Relaxed surfaces of Cu2ReO5 (P-1)

Miller indices refer to the conventional cell with roughly a = 6.2 Å, b = 5.4 Å, c = 7.8 Å, alpha = 105.4°, beta = 115.8°, gamma = 64.8°. A slab's termination, or an adsorbate's site, needn't be the most stable one. Unless it was free, the lattice is the bulk crystal's, which may come from another functional.

A (001) slab (8 Cu, 20 O and 4 Re atoms, net moment 4 μB), relaxed in r2SCAN:
32
Lattice="5.4246 0 0 2.6566 5.6394 0 0 0 29.7865" pbc="T T F"
O 3.052 2.862 6.92
Re 3.407 2.911 8.577
O 4.652 1.743 8.973
O 3.861 4.533 9.047
O 1.973 2.509 9.495
Cu 5.432 0.306 10.029
O 7.008 4.783 11.219
Cu 2.756 0.013 11.346
Cu 6.723 2.828 11.327
O 1.174 0.887 11.529
O 5.304 3.15 12.715
Cu 2.769 5.304 12.68
O 2.61 3.296 13.412
O 4.06 0.897 13.77
Re 4.145 2.622 13.893
O 3.994 5.458 14.271
O 4.654 3.032 15.515
Re 1.847 0.229 15.894
O 1.932 1.953 16.016
O 6.038 5.194 16.374
Cu 5.879 3.186 17.106
O 3.344 5.34 17.071
O 4.817 1.963 18.257
Cu 3.236 2.837 18.44
Cu 4.693 0.022 18.46
O 7.065 3.707 18.567
Cu 5.984 2.545 19.757
O 4.019 0.341 20.291
O 4.787 3.957 20.739
O 1.339 1.108 20.814
Re 5.241 5.579 21.209
O 5.596 5.628 22.866

A (20-1) slab (16 Cu, 40 O and 8 Re atoms, net moment 8 μB), relaxed in r2SCAN with the first 32 atoms held:
64
Lattice="5.4246 0 0 1.5226 14.0666 0 0 0 26.8541" pbc="T T F"
O 3.524 9.411 11.135
O 0.992 7.145 11.166
O 5.522 2.081 11.535
O 2.858 1.285 11.71
Cu 2.178 5.682 11.67
O 3.393 4.105 11.841
Re 5.625 11.54 11.802
Cu 4.802 7.021 12.017
Cu 2.851 14.054 12.017
Re 3.979 2.502 12.232
O 6.211 9.937 12.193
O 6.746 12.757 12.324
Cu 2.001 8.36 12.364
O 4.081 11.961 12.499
O 0.655 4.631 12.899
O 3.188 6.897 12.868
O 1.558 0.099 13.986
O 4.091 2.365 13.955
O 2.187 9.102 14.355
O 4.947 8.306 14.53
Cu 4.268 12.703 14.49
Re 0.768 4.494 14.622
O 5.483 11.126 14.661
Cu 3.418 7.009 14.837
Cu 6.891 14.042 14.837
O 1.353 2.891 15.013
O 1.888 5.711 15.144
Re 6.068 9.523 15.052
Cu 2.568 1.314 15.184
O 4.648 4.915 15.319
O 2.744 11.652 15.719
O 5.277 13.918 15.688
O 3.219 4.432 7.016
O 4.432 0.043 8.524
Re 3.722 4.585 8.628
O 4.883 5.885 8.732
O 4.85 9.075 8.675
O 2.175 8.352 8.884
O 2.771 11.12 8.921
Cu 1.667 12.704 8.983
O 4.423 3.057 9.165
Cu 2.805 0.024 9.252
Cu 5.899 7.426 9.328
Re 3.338 9.528 9.395
Cu 5.334 1.341 9.574
O 2.338 5.013 9.593
O 2.702 14.017 10.049
O 5.516 11.653 10.078
O 3.567 7.046 16.805
O 6.177 9.41 16.776
O 2.408 1.984 17.261
Cu 4.837 5.655 17.28
Re 2.931 11.535 17.459
Cu 5.794 13.637 17.526
Cu 1.941 6.973 17.602
O 5.748 3.94 17.689
Cu 4.602 8.359 17.871
O 3.498 9.943 17.933
O 4.094 12.711 17.97
O 5.288 1.112 18.122
Re 1.024 2.411 18.226
O 1.418 11.988 18.179
O 5.738 6.954 18.33
O 1.527 2.565 19.838

A (21-3) slab (20 Cu, 50 O and 10 Re atoms, net moment 10 μB), relaxed in r2SCAN with the first 31 atoms held:
80
Lattice="9.6691 0 0 3.4143 9.3417 0 0 0 27.1884" pbc="T T F"
Re 1.527 1.106 11.715
O 2.587 2.492 11.681
O 11.194 8.384 12.024
O 9.551 1.434 12.217
Cu 5.794 7.114 12.239
O 7.742 7.134 12.162
O 8.465 4.354 12.302
Cu 8.404 8.822 12.403
O 4.928 3.949 12.504
O 5.652 1.168 12.645
Cu 7.6 1.189 12.568
O 3.842 6.869 12.589
O 5.613 9.261 12.782
O 10.806 5.811 13.125
Re 11.866 7.197 13.091
Cu 8.377 5.916 13.594
Re 4.888 4.635 14.097
O 5.949 6.021 14.064
O 1.472 2.571 14.406
O 7.689 1.322 14.544
Cu 5.741 1.301 14.621
O 3.244 4.963 14.599
O 11.826 7.882 14.684
Cu 8.351 3.009 14.785
Cu 10.961 4.718 14.95
O 8.29 7.478 14.886
O 3.789 1.056 14.971
O 9.013 4.697 15.027
O 5.561 3.448 15.164
Re 2.144 1.384 15.473
O 4.498 9.34 15.507
O 8.99 9.058 7.18
O 4.997 8.855 7.432
O 5.928 2.47 7.532
O 10.117 5.275 7.645
Cu 1.948 1.25 7.735
Cu 4.131 2.823 7.847
O 11.857 7.462 7.797
Cu 12.929 9.19 7.872
O 2.34 2.974 7.973
Re 6.193 0.881 8.25
O 7.928 0.693 8.423
Re 10.783 6.428 8.69
Cu 5.431 7.862 8.883
O 9.484 7.337 9.47
O 7.857 4.85 9.631
O 5.334 0.791 9.772
Cu 2.423 3.502 9.816
O 4.365 3.511 9.803
O 11.704 5.611 9.928
Cu 5.061 5.162 9.996
O 1.509 0.397 10.146
O 10.109 3.252 10.172
Cu 7.731 6.982 10.158
O 5.836 6.785 10.283
O 7.411 2.303 10.742
Re 8.498 3.668 10.704
Cu 4.983 2.316 11.203
Cu 8.385 0.091 15.932
O 5.882 0.208 16.472
Re 8.245 8.159 16.489
O 10.942 4.99 16.854
O 2.208 2.132 17.031
Cu 9.006 4.801 17.025
O 6.603 8.522 16.991
O 8.767 1.634 17.076
Cu 11.691 6.622 17.118
Cu 4.611 8.125 17.112
O 7.021 4.804 17.33
O 12.423 8.226 17.287
Cu 2.697 4.08 17.607
O 8.913 6.996 17.564
O 4.413 3.894 18.287
O 5.067 6.619 18.257
Re 5.737 5.029 18.508
Re 8.579 2.225 18.73
O 9.264 3.845 18.766
O 6.912 2.301 19.109
O 9.387 1.224 19.839
O 6.332 4.976 20.089

A (120) slab (20 Cu, 50 O and 10 Re atoms, net moment 10 μB), relaxed in r2SCAN with the first 49 atoms held:
80
Lattice="7.8493 0 0 3.9779 10.5547 0 0 0 31.7253" pbc="T T F"
Cu 1.989 5.277 11.967
O 4.08 7.167 12.178
Cu 5.276 10.431 12.435
O 2.727 1.459 12.454
Re 6.173 3.441 12.483
O 6.792 6.266 12.477
O 5.647 1.799 12.645
O 11.34 9.84 13.061
Cu 10.472 8.066 13.266
O 9.604 6.293 13.47
O 3.47 3.779 13.886
Re 2.943 2.137 14.048
O 6.389 4.119 14.077
Cu 7.818 5.702 14.096
O 6.302 9.867 14.054
O 9.014 8.966 14.353
Cu 7.127 0.301 14.564
O 1.369 2.19 14.775
Cu 2.565 5.454 15.032
O 4.081 1.289 15.074
O 3.994 7.038 15.051
Re 7.44 9.019 15.08
O 6.913 7.377 15.242
O 8.629 4.864 15.658
Cu 7.761 3.09 15.863
O 6.893 1.316 16.067
O 4.737 9.357 16.483
Re 4.21 7.715 16.645
Cu 5.107 0.726 16.693
O 3.591 4.891 16.651
O 7.656 9.697 16.674
O 6.303 3.99 16.951
Cu 8.394 5.879 17.161
O 10.485 7.768 17.372
Cu 7.704 0.478 17.629
O 1.283 2.061 17.648
Re 4.729 4.043 17.677
O 5.348 6.867 17.671
O 4.202 2.401 17.839
O 9.896 10.442 18.255
Cu 9.028 8.668 18.46
O 8.16 6.894 18.664
O 2.026 4.381 19.081
Re 1.499 2.739 19.242
O 4.858 10.469 19.248
O 4.945 4.72 19.271
Cu 6.373 6.304 19.29
O 7.57 9.568 19.548
Cu 5.683 0.902 19.758
O 5.758 0.361 7.261
O 3.166 0.132 8.359
Re 4.809 0.737 8.614
O 4.805 2.483 8.844
Cu 1.859 0.362 9.603
O 5.604 6.523 9.878
Cu 3.685 3.422 9.977
O 9.469 10.543 10.033
O 2.173 4.152 10.592
O 0.605 0.77 10.84
Cu 1.324 2.53 10.772
O 6.206 8.802 11.337
O 5.007 4.242 11.472
Re 5.667 7.153 11.454
Cu 10.583 10.522 11.498
O 7.703 3.434 11.677
O 2.703 1.849 20.105
O 7.84 2.752 20.108
Cu 8.913 5.954 20.22
Re 6.025 9.681 20.316
O 5.491 8.063 20.555
O 7.17 5.403 20.701
Cu 6.312 3.728 20.987
O 5.466 2.008 21.16
O 2.318 5.587 21.621
Cu 3.789 1.496 21.762
O 6.313 10.471 21.841
O 5.002 4.684 22.193
Re 3.344 4.671 22.72
O 2.858 2.996 22.773
O 3.249 5.335 24.278

A (001) slab (8 Cu, 20 O and 4 Re atoms, net moment 4 μB), relaxed in r2SCAN with the first 12 atoms held:
32
Lattice="5.4246 0 0 2.6566 5.6394 0 0 0 27.3865" pbc="T T F"
O 5.223 3.133 11.473
Cu 2.745 5.298 11.517
O 2.559 3.311 12.268
O 3.99 0.893 12.563
Re 4.103 2.616 12.692
O 3.96 5.476 13.093
O 4.688 3.014 14.293
Re 1.889 0.235 14.694
O 2.002 1.958 14.824
O 6.089 5.179 15.119
Cu 5.903 3.191 15.87
O 3.425 5.357 15.913
O 3.625 1.719 6.552
O 3.418 4.421 7.404
Re 3.973 2.796 7.815
O 5.672 2.756 8.177
Cu 3.265 5.494 8.924
O 3.126 2.287 9.267
O 7.063 4.756 10.013
Cu 1.334 2.82 10.149
Cu 2.826 0.029 10.155
O 1.179 0.868 10.383
O 4.813 1.982 17.004
Cu 4.658 0.031 17.238
Cu 3.165 2.821 17.232
O 7.009 3.734 17.374
O 2.865 0.563 18.119
Cu 5.383 2.995 18.463
O 0.32 0.094 19.209
Re 2.018 0.055 19.571
O 5.23 4.069 19.982
O 2.367 1.132 20.835

A (110) slab (12 Cu, 30 O and 6 Re atoms, net moment 6 μB), relaxed in r2SCAN with the first 20 atoms held:
48
Lattice="6.2822 0 0 -1.5829 7.688 0 0 0 28.2334" pbc="T T F"
O 4.235 2.363 11.715
O 3.266 5.144 11.744
O 1.434 2.544 12.034
O 0.464 5.325 12.064
Cu 5.937 1.255 12.366
Re 2.931 2.315 12.874
O -1.302 7.248 13.183
O 2.901 0.702 13.51
O 5.561 2.225 14.072
Cu 0.363 6.705 14.117
Cu 3.504 6.705 14.117
O 3.03 3.497 14.162
O -0.592 5.02 14.723
O 2.028 6.161 15.051
Re -0.622 3.406 15.359
Cu 2.654 4.467 15.868
O 1.845 0.396 16.17
O 0.875 3.177 16.199
O 5.325 0.578 16.489
O 4.356 3.359 16.518
O 0.478 4.033 7.28
O 3.889 4.086 7.44
Cu 2.195 3.11 8.035
Re 5.375 4.095 8.344
O 2.715 1.534 8.88
O 5.38 2.589 9.206
O -0.94 5.441 9.473
Cu 1.227 0.974 9.713
Cu 4.324 0.989 9.722
O 1.624 4.23 9.656
O 1.831 7.003 10.224
O 6.011 0.411 10.598
Re 1.774 5.407 10.913
Cu -1.231 6.396 11.363
Cu 1.957 7.013 16.87
Re 0.535 0.314 17.32
O 2.58 5.31 17.635
O -1.105 6.407 18.009
Cu 1.082 4.748 18.52
Cu 4.267 4.733 18.512
O 0.685 1.492 18.577
O 3.249 0.281 18.76
O 3.212 3.132 19.027
O -0.406 4.187 19.353
Re 3.216 1.627 19.89
Cu 0.114 2.612 20.199
O 4.702 1.635 20.794
O 1.831 1.689 20.953

A (101) slab (12 Cu, 30 O and 6 Re atoms, net moment 6 μB), relaxed in r2SCAN with the first 25 atoms held:
48
Lattice="5.4246 0 0 -0.6785 10.9775 0 0 0 28.3167" pbc="T T F"
O 1.888 8.222 11.741
O 3.648 10.4 11.714
O 0.098 3.128 12.238
Re 0.768 7.044 12.346
Cu 2.712 0 12.352
Re 3.979 3.933 12.358
O 4.648 7.85 12.466
O 1.098 0.577 12.989
O 2.858 2.755 12.963
Cu -0.59 9.857 13.162
O 4.091 5.173 13.561
O 1.353 6.324 13.83
Cu 1.328 2.165 14.158
O 0.625 8.983 14.486
O 3.311 10.134 14.756
Cu 2.568 5.451 15.154
O 1.558 3.753 15.327
O 5.223 1.575 15.354
O 2.754 7.458 15.851
Re 4.103 0.397 15.959
Cu -0.056 4.33 15.965
Re 1.21 8.263 15.971
O 2.559 1.202 16.079
O 3.755 4.907 16.603
O 0.09 7.085 16.576
O 0.615 0.788 6.587
O 3.577 9.924 7.715
Re -0.331 10.762 7.927
O 0.921 9.558 8.026
O 1.635 6.682 8.316
Cu 2.494 8.365 8.286
Cu -0.011 7.035 8.858
O 0.324 0.778 9.377
O 3.79 7.506 9.439
Cu 2.641 5.88 9.654
Cu 3.616 8.841 10.71
O 3.399 4.593 10.836
O 0.669 5.805 11.146
Cu 0.421 0.707 11.249
Cu 2.416 3.389 16.969
O 1.37 9.493 17.128
O 3.979 10.773 17.449
Cu 4.545 6.084 17.913
O 2.405 3.399 18.857
O 3.088 6.147 19.184
O 0.375 5.385 19.303
Re 1.997 4.89 19.711
O 2.142 4.65 21.381

A (101) slab (20 Cu, 50 O and 10 Re atoms, net moment 10 μB), relaxed in r2SCAN with the first 25 atoms held:
80
Lattice="5.4246 0 0 -0.6785 10.9775 0 0 0 35.5431" pbc="T T F"
O 1.558 3.753 15.327
O 5.223 1.575 15.354
O 2.754 7.458 15.851
Re 4.103 0.397 15.959
Cu -0.056 4.33 15.965
Re 1.21 8.263 15.971
O 2.559 1.202 16.079
O 3.755 4.907 16.603
O 0.09 7.085 16.576
Cu 2.745 3.209 16.776
O 1.323 9.503 17.174
O 4.01 10.654 17.444
Cu 3.985 6.495 17.772
O 3.96 2.336 18.1
O 1.222 3.487 18.369
Cu -0.2 9.78 18.768
O 4.215 8.083 18.941
O 2.455 5.905 18.967
O 0.665 0.81 19.464
Re 4.546 1.616 19.584
Re 1.335 4.727 19.572
Cu 2.601 8.66 19.578
O -0.209 5.532 19.692
O 3.425 0.438 20.189
O 0.987 9.237 20.216
O 0.359 1.349 6.686
O 0.776 9.938 7.694
O 3.417 10.378 7.793
Re 0.229 0.18 7.908
O 1.419 7.14 8.178
Cu 2.312 8.805 8.209
Cu -0.207 7.456 8.789
O 3.58 7.888 9.364
O 0.405 0.962 9.463
Cu 2.404 6.288 9.471
O 2.981 4.953 10.633
Cu 3.538 9.127 10.7
O 0.125 5.57 11.327
Cu 0.306 0.967 11.376
O 4.785 2.863 11.624
O 1.598 7.88 11.603
O 3.66 10.543 11.829
Re 3.556 4.023 12.006
Cu 2.708 0.108 12.392
Re 0.476 6.863 12.418
O 2.197 3.074 12.522
O 4.471 7.822 12.706
O 1.119 0.628 13.077
Cu -0.576 9.891 13.222
O 3.928 4.976 13.422
O 1.227 6.251 13.884
Cu 1.295 2.241 14.138
O 0.649 9.007 14.495
O 3.311 10.131 14.761
Cu 2.585 5.439 15.123
Cu -0.091 7.558 20.486
O 4.665 2.858 20.778
O 1.891 3.994 21.047
Cu 1.217 10.842 21.325
O 1.102 6.73 21.876
O 3.816 8.003 21.99
O 2.096 1.487 22.407
Cu 3.08 3.209 22.405
O -0.395 10.484 22.428
O 3.238 5.119 23.02
Cu 0.441 1.919 23.061
Re 4.036 9.255 23.196
Re 1.839 6.118 23.349
O 2.557 10.091 23.612
O 4.27 2.48 23.723
Cu 2.861 1.097 24.113
O 0.685 5.14 24.2
O 2.319 7.405 24.356
O 4.886 8.683 24.548
Cu 5.093 3.662 24.998
O 2.804 1.169 26.014
O 3.451 3.929 26.111
O 0.769 3.12 26.544
Re 2.441 2.697 26.821
O 2.753 2.561 28.48

A (10-2) slab (12 Cu, 30 O and 6 Re atoms, net moment 6 μB), relaxed in r2SCAN with the first 23 atoms held:
48
Lattice="5.4246 0 0 -3.2235 11.0247 0 0 0 27.8489" pbc="T T F"
O -0.469 6.223 11.624
O 0.992 3.071 11.675
Re -2.456 9.745 11.857
Cu -0.623 2.339 12.126
Re 3.412 5.958 12.394
O 3.188 1.607 12.577
O 1.425 9.48 12.627
O -1.335 10.124 13.126
Cu 2.001 2.932 13.375
O 3.524 4.549 13.394
O 2.826 7.286 13.373
Cu 3.418 0.168 13.924
O 0.786 4.074 14.476
O 0.088 6.812 14.455
Cu 1.611 8.429 14.474
O 4.947 1.236 14.723
O 2.187 1.88 15.222
O 0.425 9.753 15.272
Re 0.201 5.402 15.455
Cu -1.19 9.021 15.723
Re 0.643 1.616 15.992
O -1.343 5.137 16.225
O 2.621 8.289 16.174
O 4.962 0.618 7.21
O 4.261 3.323 7.497
Cu -1.431 5.129 7.887
O 3.345 6.822 8.125
Re 4.836 1.885 8.329
Cu 1.72 6.217 8.518
O 0.979 2.213 9.012
O 0.125 5.586 9.069
O 3.707 1.437 9.591
Cu -1.017 7.025 9.702
Cu 0.606 4.474 10.518
Cu 2.218 1.883 10.767
O -1.912 8.434 10.817
O 0.665 0.136 10.89
O 2.288 5.614 11.125
O 1.383 5.743 16.666
O 0.155 2.947 16.944
Cu 1.433 9.693 16.923
O 0.711 0.203 16.999
Cu 2.976 6.694 17.287
O -0.812 7.259 18.189
O 0.826 9.535 18.748
O 1.851 6.939 19.134
Re 0.418 7.9 19.263
O -0.132 7.922 20.865

A (010) slab (12 Cu, 30 O and 6 Re atoms, net moment 6 μB), relaxed in r2SCAN with the first 27 atoms held:
48
Lattice="6.2338 0 0 2.8203 7.0682 0 0 0 31.8385" pbc="T T F"
O 4.086 1.991 12.143
O 6.306 5.628 12.417
O 2.624 4.527 12.469
O 6.641 2.778 12.568
Re 7.251 4.336 13.086
Cu 3.976 6.825 13.478
Re 4.115 2.245 13.87
O 4.724 3.803 14.387
O 5.06 0.953 14.538
O 2.508 2.054 14.486
O 7.28 4.59 14.812
O 3.894 6.524 15.28
Cu 5.403 5.27 15.562
Cu 8.249 6.581 15.919
Cu 2.041 0.824 16.277
O 6.37 6.638 16.559
O 6.397 1.504 17.026
O 2.384 5.14 17.3
O 4.936 4.04 17.353
O 2.719 2.291 17.452
Re 3.329 3.848 17.969
Cu 6.288 6.337 18.361
Re 6.427 1.758 18.753
O 7.036 3.315 19.27
O 1.138 0.466 19.422
O 4.819 1.566 19.369
O 3.358 4.102 19.695
O 2.843 3.025 7.167
O 6.571 2.596 8.382
Re 2.068 2.856 8.666
Cu 5.594 1.303 9.225
O 2.752 1.483 9.482
O 2.361 4.299 9.611
O 4.947 0.057 10.386
Cu 2.991 5.773 10.687
Cu 3.113 0.11 11.002
Cu 6.002 1.191 11.611
O 4.113 7.021 11.642
O 6.152 6.067 20.189
Cu 7.684 4.759 20.484
Cu 4.251 6.033 20.797
Cu 4.403 0.307 21.144
O 8.639 6.129 21.275
O 7.078 3.393 22.053
O 4.67 1.852 22.215
O 4.629 4.743 22.279
Re 5.495 3.309 22.761
O 5.639 3.283 24.449

A (11-2) slab (12 Cu, 30 O and 6 Re atoms, net moment 6 μB), relaxed in r2SCAN with the first 18 atoms held:
48
Lattice="6.2822 0 0 -0.0813 9.6688 0 0 0 25.1131" pbc="T T F"
O 2.901 1.766 10.769
O 3.3 7.902 10.802
O 0.281 1.021 11.693
Cu 0.264 8.742 11.757
O 5.325 4.463 12.04
O 0.64 6.794 11.988
O 1.845 4.099 12.082
Re 3.27 7.862 12.536
Cu 1.946 1.671 12.557
Cu 5.087 1.671 12.557
Re 0.541 5.148 12.577
O 1.966 8.912 13.031
O 3.171 6.217 13.125
O 4.767 8.547 13.074
O 3.611 2.32 13.42
Cu 3.547 4.268 13.356
O 0.991 1.575 14.345
O 0.511 5.108 14.311
O 6.222 4.028 7.125
O 2.749 7.357 8.28
O 3.111 3.466 8.412
O 4.219 0.765 8.495
O 1.433 1.206 8.481
Cu 2.84 5.506 8.628
Re 5.962 4.358 8.768
O 4.759 5.625 8.943
Re 2.946 1.831 9.026
Cu 1.24 8.016 9
Cu 4.345 7.993 9.064
O 1.132 5.053 9.443
O 5.595 2.872 9.625
Cu 5.988 0.927 9.791
O 5.994 8.652 9.767
Cu 4.186 2.414 15.323
O 4.099 4.358 15.346
O 4.579 0.47 15.488
O 2.678 7.957 15.67
Cu 5.748 5.017 16.049
Re 0.946 1.51 16.088
Cu 2.571 4.995 16.113
O 5.333 7.385 16.17
Re 4.131 8.653 16.345
Cu 0.97 7.504 16.485
O 2.459 2.136 16.632
O 5.955 2.577 16.618
O 0.699 9.544 16.701
O 1.062 5.653 16.833
O 3.871 8.982 17.988

A (01-2) slab (16 Cu, 40 O and 8 Re atoms, net moment 8 μB), relaxed in r2SCAN with the first 23 atoms held:
64
Lattice="6.2338 0 0 1.2099 11.5115 0 0 0 26.4665" pbc="T T F"
Re 6.427 7.478 11.353
O 1.073 3.313 11.467
O 7.248 11.382 11.674
Cu 5.429 3.885 11.757
O 4.819 7.899 11.841
O 3.55 4.457 12.048
Re 4.431 0.292 12.162
Cu 2.582 2.888 12.681
O 1.138 7.361 12.803
O 4.46 1.892 12.861
O 5.031 10.541 13.21
O 1.904 1.114 13.303
Cu 3.468 5.827 13.257
O 5.797 4.294 13.711
O 2.475 9.763 13.652
Cu 4.353 8.767 13.832
Re 2.504 11.363 14.351
O 3.385 7.198 14.465
O 2.116 3.756 14.672
O 5.921 0.272 14.84
Cu 1.507 7.77 14.756
O 5.862 8.342 15.046
Re 0.509 4.177 15.161
O 4.56 4.694 7.397
O 4.738 1.881 7.567
O 1.764 8.104 7.67
O 5.33 10.645 7.699
O 4.644 7.697 7.795
Cu 6.421 9.18 7.784
Cu 5.579 0.127 8.168
Re 4.241 3.344 8.381
Cu 3.806 11.337 8.367
Re 3.168 7.766 8.681
O 2.551 3.306 8.8
O 1.003 0.54 8.988
O 2.923 6.312 9.634
O 3.35 9.139 9.725
O 5.167 3.426 9.863
Cu 1.728 10.455 9.976
Cu 1.132 1.988 10.17
O 7.019 8.754 10.315
O 6.479 5.926 10.565
O 3.489 0.374 10.725
Cu 2.096 4.824 10.716
O 3.487 11.285 15.757
O 6.743 5.77 15.891
Cu 4.864 6.876 15.855
O 6.167 2.959 16.233
Cu 5.864 9.704 16.327
O 1.833 8.783 16.412
O 4.112 5.372 16.892
O 4.292 8.166 17.677
O 5.906 10.945 17.658
Cu 3.159 0.262 18.019
Re 2.588 8.396 17.958
Cu 0.08 0.054 18.149
Cu 0.579 2.505 18.277
O 1.59 0.982 18.426
O 2.231 3.783 18.351
Re 3.817 4.511 18.395
O 5.058 3.3 18.623
O 1.873 6.971 18.558
O 2.27 9.748 18.991
O 3.952 5.559 19.716

A (211) slab (20 Cu, 50 O and 10 Re atoms, net moment 10 μB), relaxed in r2SCAN with the first 35 atoms held:
80
Lattice="9.9461 0 0 -5.3378 9.6163 0 0 0 27.6547" pbc="T T F"
Cu -0.505 2.098 11.578
O 3.229 4.973 11.561
O 0.37 8.838 11.595
O -2.176 5.916 11.759
O 0.933 3.461 12.016
Re 1.563 5.077 12.071
Cu 4.202 3.235 12.323
O 2.92 7.818 12.257
O 4.047 1.282 12.628
Cu 2.234 1.049 12.703
O 0.422 0.815 12.777
O 6.156 3.896 13.148
Cu 4.875 8.479 13.082
Re -2.432 6.637 13.334
O -1.802 8.252 13.389
O 1.306 5.798 13.646
Cu 4.973 0 13.827
O -1.24 2.875 13.81
O 5.848 6.741 13.845
O 3.302 3.819 14.009
O 6.41 1.364 14.266
Re 7.041 2.979 14.321
O -1.548 5.72 14.507
Cu -0.266 1.138 14.573
O 4.187 8.801 14.877
O 0.562 8.334 15.027
Cu 2.374 8.567 14.952
Cu 0.406 6.381 15.332
O 1.688 1.798 15.397
Re 3.045 4.54 15.583
O 3.676 6.155 15.639
O 6.784 3.7 15.895
O 4.238 0.778 16.06
O 1.38 4.643 16.094
Cu 5.113 7.519 16.077
O 2.627 0.281 6.51
O 3.498 2.577 7.889
Re 2.559 1.123 7.98
O 3.165 5.215 8.17
O 0.894 1.553 8.366
Cu 1.401 5.007 8.366
O -0.339 4.71 8.471
Cu 2.987 6.929 8.696
O 5.012 7.757 8.669
Cu -0.237 2.907 8.992
O 3.265 0.145 9.269
Cu 4.091 4.013 9.256
O -2.286 6.883 9.274
O 2.288 8.452 9.479
Re 6.03 7.028 9.859
Cu -1.253 5.246 10.037
O 5.422 5.411 10.034
Cu 6.649 3.009 10.428
O -1.488 3.3 10.411
O 4.836 2.759 10.5
Cu 4.034 0.91 10.796
O 0.685 6.013 10.911
Re 2.036 8.85 11.167
O 7.905 0.87 11.418
O -4.095 7.951 11.353
O -3.328 8.753 16.341
O 8.729 1.685 16.443
Re 2.566 0.787 16.514
O 3.944 3.672 16.759
Cu 0.422 8.672 16.864
O -0.357 6.811 17.076
O 6.042 6.289 17.205
Cu -2.145 6.617 17.153
Cu 6.136 4.515 17.563
O 3.852 8.206 17.87
O 2.336 1.319 18.113
Re 8.512 2.35 18.058
Cu 0.443 5.377 18.11
O -0.361 3.703 18.301
O 6.884 2.917 18.383
O 1.185 9.064 18.536
O 1.956 6.336 18.779
Re 2.533 7.984 18.96
O 8.89 1.154 19.201
O 3.006 8.206 20.573

A (02-1) slab (20 Cu, 50 O and 10 Re atoms, net moment 10 μB), relaxed in r2SCAN with the first 30 atoms held:
80
Lattice="6.2338 0 0 1.7185 14.4963 0 0 0 28.0625" pbc="T T F"
O 2.508 3.096 11.826
Cu 5.403 6.486 11.755
O 2.984 10.089 12.022
Re 6.149 12.614 12.12
O 5.06 2.077 12.246
O 6.37 8.11 12.233
O 5.54 10.973 12.157
O 1.073 0.917 13.448
O 2.384 6.95 13.436
O 3.623 12.55 13.524
Re 3.013 10.91 13.562
O 6.178 13.435 13.66
Cu 2.041 2.541 13.926
O 4.936 5.932 13.856
Cu 5.429 1.186 14.031
Cu 6.288 8.434 14.031
Cu 4.301 14.327 14.136
O 1.406 10.937 14.207
O 6.397 3.434 14.403
O 2.719 4.318 14.538
Re 3.329 5.959 14.501
O 3.55 1.455 14.614
O 3.958 9.919 14.627
O 5.797 0.295 15.817
O 6.205 8.759 15.829
Re 6.427 4.255 15.943
O 0.802 5.895 15.905
O 3.358 6.78 16.041
O 3.834 13.773 16.237
Cu 7.173 10.382 16.307
O 6.974 9.471 7.211
O 2.433 5.716 8.609
O 5.762 6.011 8.64
Re 7.06 9.969 8.832
O 5.084 0.141 8.88
O 1.575 11.558 8.917
Cu 6.15 1.633 9.213
O 0.718 3.441 9.184
Re 0.92 5.182 9.3
Cu 3.297 0.261 9.398
Cu 4.013 6.653 9.397
Cu 1.924 13.412 9.389
O 5.455 10.014 9.495
O 4.176 2.537 9.589
O 1.708 8.765 9.743
O 1.411 0.418 9.779
O 1 5.685 10.967
O 3.899 7.593 11.034
O 5.134 13.53 11.062
Re 4.12 3.124 11.227
O 4.696 4.768 11.245
Cu 4.897 9.206 11.448
O 1.52 12.665 11.469
Cu 1.239 0.655 11.621
Cu 2.03 7.905 11.595
Cu 3.384 1.717 16.441
Cu 4.312 8.963 16.468
O 4.822 4.204 16.594
Cu 1.445 7.662 16.614
O 1.646 12.101 16.818
Re 2.222 13.745 16.836
O 1.208 3.339 17.001
O 2.443 9.275 17.029
O 5.342 11.183 17.095
O 3.212 1.954 18.284
O 4.634 8.103 18.319
O 2.166 14.331 18.474
O 0.887 6.854 18.568
Cu 1.327 2.111 18.664
Cu 4.418 3.457 18.673
Cu 2.329 10.216 18.665
Cu 4.708 0.739 18.85
Re 5.422 11.686 18.762
O 5.624 13.428 18.879
O 4.767 5.311 19.145
O 5.774 2.232 19.183
Re 5.516 6.9 19.23
O 6.814 10.858 19.423
O 3.909 11.152 19.454
O 5.602 7.398 20.852

A (111) slab (16 Cu, 40 O and 8 Re atoms, net moment 8 μB), relaxed in r2SCAN with the first 30 atoms held:
64
Lattice="6.2822 0 0 0.8073 10.6328 0 0 0 28.0192" pbc="T T F"
O 6.625 5.871 11.62
Cu 2.045 4.592 11.747
O 2.671 2.711 11.779
O 3.824 5.901 11.986
Re 4.159 8.943 12.146
O 3.381 0.042 12.244
Cu 1.195 1.826 12.399
Cu 4.336 1.826 12.399
O 5.291 3.61 12.554
Re 5.321 5.342 12.653
O 5.656 8.383 12.812
O 6.002 0.941 13.02
Cu 1.152 9.693 13.051
O 2.855 8.414 13.178
O 1.669 4.758 13.702
O 5.42 5.875 14.317
O 4.235 2.219 14.841
Cu 5.937 0.94 14.968
O 1.088 9.691 15
O 1.434 2.249 15.207
Re 1.768 5.291 15.367
O 1.798 7.023 15.465
Cu 2.753 8.807 15.62
Cu 5.894 8.807 15.62
O 3.708 10.591 15.775
Re 2.931 1.69 15.874
O 3.266 4.731 16.033
O 4.419 7.922 16.241
Cu 5.044 6.041 16.272
O 0.464 4.762 16.399
O 5.754 1.367 6.87
O 6.076 3.824 8.17
O 2.851 9.246 8.323
Re 5.869 2.107 8.392
Cu 4.574 8.085 8.591
O 6.267 9.286 8.557
O 5.058 6.293 8.709
Cu 0.413 5.443 9.12
O 1.003 1.531 9.238
Cu 3.582 5.417 9.206
O 4.398 1.838 9.323
Re 1.483 8.875 9.34
O 1.446 7.145 9.447
Cu 2.731 2.745 9.793
O 2.068 4.564 9.765
O 4.019 8.399 10.511
O 1.486 9.567 10.959
O 5.604 1.066 17.061
O 3.071 2.233 17.509
Cu 4.358 7.887 18.226
O 5.022 6.069 18.254
O 5.643 3.488 18.573
Re 5.607 1.758 18.679
O 2.691 8.795 18.696
Cu 3.507 5.216 18.813
O 6.087 9.102 18.782
Cu 0.394 5.19 18.899
O 2.031 4.34 19.31
Cu 2.516 2.547 19.428
O 0.822 1.347 19.462
Re 1.22 8.526 19.627
O 4.239 1.387 19.696
O 1.014 6.809 19.85
O 1.335 9.265 21.15
